Relaxed crystal structures

Bi4In2S9 (P-3c1), relaxed in HSE06+D3:
{"group": "P-3c1", "cell": {"a": 6.833, "c": 18.267}, "sites": [["Bi", "4d", "1/3", "2/3", 0.0203], ["Bi", "4d", "1/3", "2/3", 0.3128], ["In", "4c", 0, 0, 0.1496], ["S", "6f", 0.2827, 0, 0.25], ["S", "12g", 0.0322, 0.3489, 0.9144]]}

In2Sb4Se9 (P-3c1), relaxed in HSE06+D3:
{"group": "P-3c1", "cell": {"a": 6.959, "c": 19.048}, "sites": [["Sb", "4d", "1/3", "2/3", 0.0063], ["Sb", "4d", "1/3", "2/3", 0.3132], ["In", "4c", 0, 0, 0.1471], ["Se", "6f", 0.2904, 0, 0.25], ["Se", "12g", 0.0153, 0.3566, 0.9117]]}

In2Sb4S9 (P-3c1), relaxed in HSE06+D3:
{"group": "P-3c1", "cell": {"a": 6.627, "c": 18.541}, "sites": [["Sb", "4d", "1/3", "2/3", 0.0249], ["Sb", "4d", "1/3", "2/3", 0.3165], ["In", "4c", 0, 0, 0.152], ["S", "6f", 0.2962, 0, 0.25], ["S", "12g", 0.0167, 0.3481, 0.9126]]}

Bi4In2Se9 (P-3c1), relaxed in HSE06+D3:
{"group": "P-3c1", "cell": {"a": 7.135, "c": 18.999}, "sites": [["Bi", "4d", "1/3", "2/3", 0.0169], ["Bi", "4d", "1/3", "2/3", 0.3125], ["In", "4c", 0, 0, 0.1488], ["Se", "6f", 0.2834, 0, 0.25], ["Se", "12g", 0.0279, 0.3503, 0.9135]]}

Bi4Ga2S9 (P-3c1), relaxed in HSE06+D3:
{"group": "P-3c1", "cell": {"a": 6.676, "c": 17.994}, "sites": [["Bi", "4d", "1/3", "2/3", 0.0247], ["Bi", "4d", "1/3", "2/3", 0.3134], ["Ga", "4c", 0, 0, 0.1546], ["S", "6f", 0.2706, 0, 0.25], ["S", "12g", 0.0273, 0.3281, 0.9119]]}

Bi4Al2S9 (P-3c1), relaxed in HSE06+D3:
{"group": "P-3c1", "cell": {"a": 6.643, "c": 17.871}, "sites": [["Bi", "4d", "1/3", "2/3", 0.0268], ["Bi", "4d", "1/3", "2/3", 0.3141], ["Al", "4c", 0, 0, 0.1574], ["S", "6f", 0.268, 0, 0.25], ["S", "12g", 0.0258, 0.3221, 0.911]]}
